Relaxed structures: amorphous W72B15Ni13

A learned potential made each cell by melting and quenching, and DFT then relaxed it at 0 K.

A cell of the glass, with its volume free (B14Ni13W70), relaxed in r2SCAN:
97
Lattice="11.0865 0 0 0 11.0865 0 0 0 11.0865" pbc="T T T"
W 3.669 0.719 0.005
B 1.231 1.088 0.027
W 0.271 5.11 0.048
W 7.512 2.943 0.082
B 5.099 10.111 0.198
W 4.51 3.585 0.399
W 6.151 8.203 0.416
W 6.37 0.665 0.946
W 6.623 5.459 0.942
W 3.327 8.87 0.963
W 10.587 11.072 1.005
W 8.344 9.573 1.119
W 0.212 8.463 1.336
W 2.045 2.984 1.353
W 9.019 6.769 1.427
W 2.251 6.341 1.512
Ni 8.688 1.42 1.819
W 1.95 0.038 1.936
W 9.041 4.088 2.025
W 4.221 1.51 2.541
B 7.053 7.912 2.511
W 5.454 9.666 2.495
W 4.809 7.103 2.668
W 6.636 2.945 2.79
W 0.281 4.736 2.822
W 4.521 4.487 2.896
W 10.933 2.099 3.068
W 2.63 8.97 3.405
W 7.31 5.851 3.572
B 9.594 5.952 3.623
W 9.034 8.366 3.55
Ni 6.399 0.673 3.745
B 8.637 2.187 3.702
Ni 2.461 3.299 3.765
W 0.368 7.494 3.877
W 0.172 10.275 3.865
W 8.675 10.936 3.941
W 2.398 5.844 4.013
W 2.003 0.969 4.434
B 5.245 5.975 4.571
W 6.479 8.165 4.81
W 4.518 10.441 4.805
W 8.923 4.038 4.899
W 4.474 2.164 4.986
B 10.803 5.494 4.954
Ni 6.144 4.174 5.054
W 3.884 7.552 5.381
W 9.997 1.487 5.484
W 0.77 3.605 5.526
B 8.312 9.231 5.555
W 9.129 6.877 5.742
W 7.3 1.994 5.783
Ni 6.84 10.533 5.946
W 2.167 9.429 5.953
W 3.453 4.81 6.068
B 3.18 0.425 6.239
W 10.411 9.209 6.32
W 1.067 6.701 6.408
W 5.916 6.074 6.728
W 0.858 0.564 6.764
B 7.247 4.065 6.888
Ni 5.02 0.741 6.994
Ni 10.251 4.841 6.997
W 2.767 2.541 7.097
Ni 5.377 3.246 7.153
W 5.126 9.113 7.239
W 8.815 11.058 7.473
W 7.86 8.355 7.595
Ni 0.136 2.76 7.896
Ni 8.153 5.636 7.854
W 3.303 7.094 7.964
W 8.846 3.014 8.26
W 1.177 8.993 8.328
W 1.3 4.979 8.376
W 10.281 6.968 8.424
W 2.825 0.074 8.45
W 6.77 1.406 8.655
W 3.869 4.63 8.768
B 5.064 10.972 8.829
Ni 4.293 2.109 9.027
W 6.061 7.014 9.123
W 11.076 0.565 9.238
W 6.397 4.301 9.231
W 6.905 9.862 9.542
W 4.042 9.072 9.625
W 1.908 2.775 9.79
W 10.103 9.26 9.905
W 8.905 5.056 10.221
Ni 8.281 7.581 10.21
W 8.661 0.68 10.333
W 1.598 7.379 10.331
B 5.607 2.073 10.432
Ni 1.55 10.077 10.643
B 2.525 4.778 10.737
B 10.317 7.1 10.692
W 4.258 6.32 10.87
W 10.363 2.644 11.051

A cell of the glass, with its volume free (B16Ni13W74), relaxed in r2SCAN:
103
Lattice="11.2875 0 0 0 11.2875 0 0 0 11.2875" pbc="T T T"
W 8.998 0.004 0.024
W 4.46 8.327 0.199
W 6.859 6.839 0.342
W 4.75 2.881 0.472
W 10.545 2.973 0.472
B 2.837 4.017 0.525
W 4.512 5.569 0.489
B 8.42 1.976 0.592
W 0.586 0.569 0.708
W 0.914 5.095 0.722
W 7.438 3.84 1.003
Ni 10.948 9.468 1.054
W 6.358 9.86 1.138
B 2.597 11.181 1.508
W 10.316 7.091 1.628
B 8.438 5.864 1.684
W 1.947 7.449 1.659
W 2.441 2.232 1.828
W 7.026 1.137 2.148
B 1.319 9.947 2.054
W 8.92 10.239 2.433
W 9.718 1.514 2.478
W 9.784 4.383 2.621
W 2.983 4.783 2.622
W 5.052 7.164 2.571
W 7.775 7.934 2.583
B 11.101 10.88 2.619
W 4.456 0.723 2.709
W 3.468 9.496 2.728
W 5.483 3.394 3.001
Ni 7.187 5.319 3.14
B 7.847 3.093 3.341
W 0.552 5.932 3.51
W 1.733 0.302 3.55
B 3.071 6.689 3.608
W 10.894 8.858 3.687
W 0.826 3.136 3.841
W 6.117 9.926 3.768
B 8.167 0.311 4.01
Ni 1.769 7.998 4.246
W 9.342 6.539 4.292
W 3.445 2.738 4.588
Ni 9.539 2.689 4.719
W 4.81 5.429 4.676
W 10.625 0.328 4.828
W 6.385 1.535 4.865
W 6.718 7.181 4.916
W 4.087 8.159 5.024
W 8.459 9.366 4.98
W 4.137 10.975 5.345
W 7.871 4.355 5.425
W 2.231 5.283 5.363
B 5.689 3.536 5.742
W 1.543 9.957 5.737
Ni 1.712 1.301 5.796
B 0.07 2.481 5.772
W 10.667 4.791 5.946
B 6.563 10.567 5.865
Ni 0.098 7.378 6.028
W 8.387 0.633 6.238
B 2.117 7.777 6.227
Ni 4.531 1.859 6.641
W 8.687 7.179 6.713
B 3.423 9.263 6.894
W 10.305 9.552 6.908
W 3.993 4.197 7.127
W 5.731 8.569 7.071
W 6.204 5.646 7.18
W 9.885 2.554 7.374
Ni 7.789 9.664 7.426
Ni 0.316 0.318 7.499
W 3.732 6.945 7.491
Ni 6.046 0.186 7.593
W 1.541 3.045 7.609
W 3.047 0.176 7.699
W 6.812 2.702 7.662
W 1.425 5.91 7.754
W 8.725 4.914 8.139
W 1.472 8.849 8.175
W 10.444 7.174 8.698
W 8.71 0.24 8.762
B 9.021 9.031 8.842
W 4.457 2.23 9.132
W 7.568 7.167 9.065
W 4.02 9.309 9.085
B 4.946 0.038 9.194
W 11.248 4.318 9.322
Ni 5.141 6.788 9.542
W 10.993 1.439 9.568
Ni 1.815 0.017 9.651
W 3.188 4.628 9.667
W 6.341 4.437 9.773
W 6.634 9.707 9.812
W 10.885 9.967 9.757
W 8.631 2.922 9.856
W 2.512 7.045 10.124
W 1.994 2.467 10.434
W 6.617 1.235 10.455
W 9.356 5.567 10.839
Ni 0.192 7.61 10.839
W 8.872 8.538 11.11
W 2.05 9.508 11.215
W 4.21 0.043 11.273

A cell of the glass, with its volume free (B14Ni13W70), relaxed in r2SCAN:
97
Lattice="11.0995 0 0 0 11.0995 0 0 0 11.0995" pbc="T T T"
W 1.482 0.637 0.057
B 10.919 2.285 0.105
W 4.063 10.608 0.099
Ni 2.091 9.139 0.448
Ni 0.325 7.478 0.536
W 3.826 2.353 0.641
W 9.359 5.876 0.567
Ni 6.091 2.946 0.651
W 4.539 7.948 0.985
B 2.833 4.32 1.097
W 6.592 9.652 1.133
W 4.966 5.321 1.245
W 9.134 8.535 1.354
W 0.849 5.262 1.593
W 10.326 0.724 1.802
W 7.758 1.616 1.814
W 1.444 2.657 1.955
W 7.456 4.589 2.044
W 9.802 3.423 2.064
W 5.357 0.635 2.197
W 2.63 0.097 2.338
W 0.313 9.517 2.273
W 2.294 7.808 2.655
W 7.101 7.328 2.759
B 3.603 2.054 2.942
W 10.426 6.785 3.069
W 8.2 10.472 3.189
W 5.66 3.029 3.354
W 4.477 6.609 3.535
B 11.051 2.072 3.599
W 3.212 4.312 3.568
W 4.97 9.281 3.59
B 6.772 1.106 3.984
W 0.286 4.186 4.134
W 8.89 1.955 4.383
W 8.843 5.062 4.36
W 11.041 0.038 4.455
W 2.112 1.999 4.6
W 8.999 8.34 4.647
Ni 0.355 8.479 4.644
W 2.352 9.98 4.558
W 4.541 0.706 4.808
W 6.23 5.092 4.756
B 3.422 8.006 4.826
W 1.585 6.351 4.889
B 9.105 10.562 5.381
W 6.58 7.742 5.552
W 6.914 10.499 5.563
B 1.979 4.189 5.782
W 6.498 2.352 5.97
W 11.025 2.194 6.115
W 4.071 3.299 6.237
W 3.931 6.095 6.176
Ni 8.439 6.249 6.363
W 4.535 9.365 6.518
Ni 8.568 3.599 6.64
W 1.985 8.422 6.639
W 2.392 0.517 6.734
W 10.855 4.789 6.745
W 10.699 7.291 6.946
W 11.069 10.127 6.85
W 9.058 0.954 7.123
Ni 8.744 9.144 7.082
W 6.253 5.029 7.406
B 5.358 7.305 7.478
W 5.075 0.65 7.617
Ni 1.764 3.103 7.648
W 2.046 5.651 7.882
B 5.372 2.933 8.066
Ni 3.587 7.836 8.271
W 7.246 10.719 8.342
W 7.27 7.624 8.388
Ni 7.308 2.476 8.615
W 8.695 5.248 8.688
B 9.623 10.445 8.732
W 0.477 0.996 8.781
W 10.138 3.075 8.834
Ni 3.926 4.19 8.872
W 2.592 10.18 8.94
W 3.328 1.744 9.159
W 1.236 7.991 9.251
W 9.66 7.836 9.51
W 5.472 9.214 9.481
W 4.87 6.419 9.598
W 0.099 5.642 9.651
B 5.375 2.661 9.808
W 6.569 4.692 10.182
B 3.42 8.372 10.21
W 9.103 0.932 10.323
W 1.633 3.5 10.31
Ni 8.114 9.593 10.298
W 6.374 0.765 10.535
W 10.852 9.875 10.562
Ni 8.545 3.377 10.897
W 2.632 6.184 10.923
B 10.603 4.005 11.089
W 7.09 7.182 11.083

A cell of the glass, with its volume free (B16Ni13W74), relaxed in r2SCAN:
103
Lattice="11.2907 0 0 0 11.2907 0 0 0 11.2907" pbc="T T T"
W 5.886 0.849 0.031
W 1.279 6.073 0.059
W 4.141 5.296 0.219
W 8.559 5.668 0.64
W 10.252 8.372 0.872
W 8.084 2.475 0.98
W 10.595 3.916 1.021
W 7.521 8.186 0.954
W 3.705 10.03 1.101
B 0.673 2.011 1.21
W 2.995 1.143 1.435
W 5.318 2.897 1.638
W 5.018 7.752 1.596
W 2.325 3.703 1.733
Ni 6.417 10.302 1.669
W 0.48 10.935 1.77
W 1.583 8.467 1.899
W 6.394 5.581 2.13
B 5.063 0.6 2.195
W 11.044 6.225 2.199
W 9.036 10.568 2.228
W 2.804 6.166 2.274
W 10.015 1.774 2.831
B 4.361 4.361 2.915
Ni 8.646 6.952 2.889
W 8.708 4.34 3.028
Ni 1.297 1.756 3.121
W 7.076 1.511 3.311
W 0.338 4.058 3.65
W 6.744 8.313 3.678
B 7.281 10.59 3.701
Ni 5.238 10.667 3.791
W 4.216 2.017 3.918
W 3.657 8.531 3.851
W 10.479 8.73 3.931
B 1.392 9.182 3.945
W 2.748 11.064 3.881
W 4.78 6.264 4.163
W 1.433 6.815 4.436
W 6.089 3.759 4.521
B 8.415 9.623 4.459
W 0.205 11.152 4.508
W 2.971 4.423 4.678
B 11.017 2.127 4.846
W 10.096 6.029 4.772
W 8.957 0.426 5.128
W 7.445 5.891 5.22
W 9.092 3.226 5.381
W 1.945 2.1 5.487
B 4.3 9.865 5.519
W 6.509 10.269 5.918
W 2.172 9.211 6.066
W 0.358 4.144 6.233
W 5.622 7.801 6.189
W 8.685 8.226 6.162
B 1.606 0.083 6.334
W 6.632 1.678 6.367
Ni 4.211 2.878 6.379
W 2.984 6.602 6.692
W 3.879 0.39 6.754
W 5.178 5.092 6.766
W 0.117 7.232 6.774
B 2.609 4.219 6.876
W 10.944 9.858 6.89
W 10.988 1.274 6.965
B 8.79 1.829 7.203
W 9.472 5.68 7.439
W 7.552 3.831 7.608
W 8.585 10.806 7.708
Ni 7.126 6.426 7.818
W 4.173 9.365 7.886
W 2.199 2.271 8.215
W 10.314 3.301 8.436
W 7.045 8.756 8.423
W 1.155 5.305 8.461
W 1.637 10.728 8.519
W 5.278 2.367 8.625
W 6.124 11.205 8.583
W 1.608 8.053 8.796
W 3.698 4.456 8.865
B 5.999 5.053 8.861
W 4.722 7.065 8.93
B 0.311 1.577 9.231
Ni 10.448 11.25 9.244
W 7.978 1.624 9.392
W 10.38 8.799 9.356
W 3.791 0.258 9.801
B 2.837 6.265 9.821
W 10.428 5.941 9.98
B 3.102 9.437 10.028
Ni 8.432 7.538 10.051
Ni 8.92 3.846 10.286
W 1.022 3.377 10.477
W 5.529 9.252 10.531
W 6.43 3.844 10.653
Ni 6.309 6.482 10.735
W 8.174 10.484 10.715
Ni 1.441 0.79 10.763
W 3.659 2.701 10.774
Ni 1.162 9.583 10.902
Ni 3.164 7.791 11.112
W 10.22 1.417 11.221
B 10.457 10.437 11.244

A cell of the glass, with its volume free (B14Ni13W70), relaxed in r2SCAN:
97
Lattice="11.0884 0 0 0 11.0884 0 0 0 11.0884" pbc="T T T"
W 7.04 1.028 0.001
W 7.083 4.252 0.24
W 8.108 8.764 0.162
W 6.255 7.018 0.339
W 10.952 7.035 0.321
W 5.607 9.814 0.316
W 9.732 11.009 0.272
Ni 4.7 3.077 0.38
W 3.904 5.606 0.67
B 0.277 9.361 0.698
W 9.804 4.459 0.872
W 1.428 4.727 1.072
W 2.456 1.964 1.231
B 2.012 6.837 1.282
W 3.176 10.431 1.5
W 9.128 1.984 1.651
W 4.029 7.999 1.797
Ni 6.802 2.511 1.938
W 8.422 6.473 1.9
B 5.397 3.833 2.019
Ni 7.663 10.605 2.02
W 4.92 1.151 2.202
Ni 1.291 8.462 2.202
W 0.691 11.055 2.195
W 9.797 8.889 2.376
W 0.236 3.074 2.832
W 5.56 5.835 2.811
W 10.978 6.116 2.91
W 3.407 3.8 2.954
Ni 5.368 9.872 3.001
W 7.093 8.22 3.103
W 8.291 4.098 3.217
Ni 9.928 0.374 3.619
W 2.449 6.579 3.567
W 2.438 1.473 3.932
W 7.399 1.032 3.996
B 9.499 2.334 3.955
W 2.658 9.635 4.118
W 5.867 3.206 4.243
Ni 8.687 9.683 4.528
B 0.766 11.077 4.473
W 4.584 7.767 4.558
W 0.224 8.797 4.69
W 4.807 0.213 4.809
W 9.19 7.115 4.854
W 1.632 4.275 5
W 10.108 4.4 5.035
W 6.916 5.89 5.101
B 0.447 6.382 5.132
Ni 0.182 2 5.165
W 4.21 5.164 5.191
W 6.643 8.704 5.78
W 8.342 2.603 5.874
W 3.933 2.465 6.007
B 6.171 1.843 6.068
W 10.161 0.061 6.172
W 2.036 0.04 6.331
W 2.305 7.027 6.338
B 1.779 2.443 6.369
B 11.054 7.436 6.535
W 7.508 11.084 6.489
Ni 3.843 9.223 6.645
W 6.05 4.167 7.032
W 9.224 8.865 7.038
Ni 0.502 5.416 7.077
W 4.839 6.823 7.277
W 4.964 0.275 7.37
W 2.913 4.362 7.513
W 9.024 4.528 7.562
B 9.078 1.441 7.734
W 11.08 2.83 7.658
W 7.561 6.648 7.661
W 1.143 9.044 7.759
W 7.032 2.056 8.336
B 3.123 8.091 8.296
Ni 10.367 6.934 8.41
W 6.267 8.992 8.434
W 2.291 1.475 8.463
W 10.834 0.358 8.696
W 4.708 2.603 8.962
B 7.344 4.401 9.034
B 8.403 8.303 9.073
W 8.21 10.733 9.082
W 2.152 6.25 9.2
W 3.735 10.041 9.223
W 5.19 5.127 9.443
B 5.782 0.215 9.462
W 11.086 4.749 9.557
W 10.483 9.015 9.741
W 9.025 2.704 9.854
Ni 4.455 7.617 9.875
W 2.577 3.557 10.07
W 8.549 6.068 10.064
W 1.479 10.928 10.561
Ni 4.095 0.897 10.688
W 2.2 8.397 10.696
W 0.262 2.241 10.969

A cell of the glass, with its volume free (B16Ni13W74), relaxed in r2SCAN:
103
Lattice="11.2885 0 0 0 11.2885 0 0 0 11.2885" pbc="T T T"
W 6.793 5.223 0.043
W 6.109 2.35 0.077
W 0.097 9.045 0.142
W 2.071 4.091 0.283
B 9.45 10.172 0.255
W 4.151 6.438 0.571
W 4.889 10.961 0.745
W 6.513 7.832 0.976
W 8.117 0.69 1.146
W 0.602 2.044 1.176
W 1.661 6.707 1.248
W 2.924 9.238 1.305
B 10.609 7.269 1.529
W 4.591 3.882 1.569
W 8.592 6.052 1.782
W 10.951 4.699 1.912
W 10.617 11.153 1.985
W 3.31 1.611 2.096
W 9.003 9.07 2.118
Ni 9.567 2.44 2.382
W 7.273 3.551 2.501
Ni 4.506 7.965 2.529
W 5.908 1.175 2.657
W 6.515 9.791 2.654
Ni 1.64 0.066 2.782
Ni 6.041 5.91 2.811
W 0.719 8.825 2.898
W 1.981 3.94 3.003
B 9.246 4.314 3.246
Ni 3.617 5.823 3.217
B 7.533 7.592 3.208
Ni 1.248 6.286 3.583
W 3.807 10.296 3.574
W 10.042 7.323 3.822
W 8.587 0.354 3.877
W 0.279 2.067 3.908
B 10.221 9.948 4.122
W 4.404 3.358 4.161
B 4.436 1.066 4.337
B 6.39 4.281 4.474
W 7.998 5.724 4.588
Ni 6.655 2.258 4.682
W 5.666 8.114 4.679
W 3.064 7.774 4.84
W 10.762 4.932 4.853
W 6.28 10.932 5.028
W 9.111 2.927 5.081
W 8.246 8.943 5.094
W 1.313 10.181 5.101
W 2.424 1.401 5.268
W 1.992 4.425 5.511
W 4.967 5.746 5.503
W 10.463 0.687 5.912
W 0.697 7.127 5.863
W 4.039 10.25 6.225
Ni 5.025 1.455 6.297
Ni 0.235 2.943 6.399
W 10.529 9.234 6.414
Ni 9.548 6.807 6.505
B 6.386 9.106 6.544
B 9.17 4.757 6.592
W 7.682 1.216 6.672
W 7.1 3.855 6.749
W 7.058 6.89 6.778
W 4.107 3.774 6.924
Ni 2.716 6.211 6.961
B 2.009 11.108 7.152
W 2.087 8.764 7.373
Ni 3.101 1.536 7.681
W 11.249 5.156 7.695
W 4.673 7.926 7.679
W 6.239 10.732 7.996
W 9.42 2.818 8.141
W 8.382 8.649 8.125
W 9.312 11.066 8.103
W 0.655 1.406 8.24
W 5.954 5.359 8.45
B 3.769 5.558 8.388
W 5.47 2.241 8.599
W 2.111 3.672 8.614
W 10.991 7.7 8.691
W 8.746 5.498 8.842
W 0.56 10.252 8.891
W 3.519 10.779 8.95
B 7.285 3.653 9.444
W 7.715 1.338 9.631
W 1.977 6.071 9.585
B 4.339 6.725 9.635
Ni 6.709 7.371 9.643
B 9.797 9.62 9.866
B 5.507 0.327 9.987
W 11.095 3.624 10.054
W 4.447 4.288 10.127
W 2.511 8.482 10.142
B 1.295 2.018 10.33
W 5.063 9.049 10.272
W 10.346 0.758 10.516
W 7.531 10.107 10.489
W 3.477 1.763 10.633
W 10.795 6.029 10.832
W 8.915 7.787 10.888
W 8.826 3.317 11.232
W 1.758 11.167 11.252
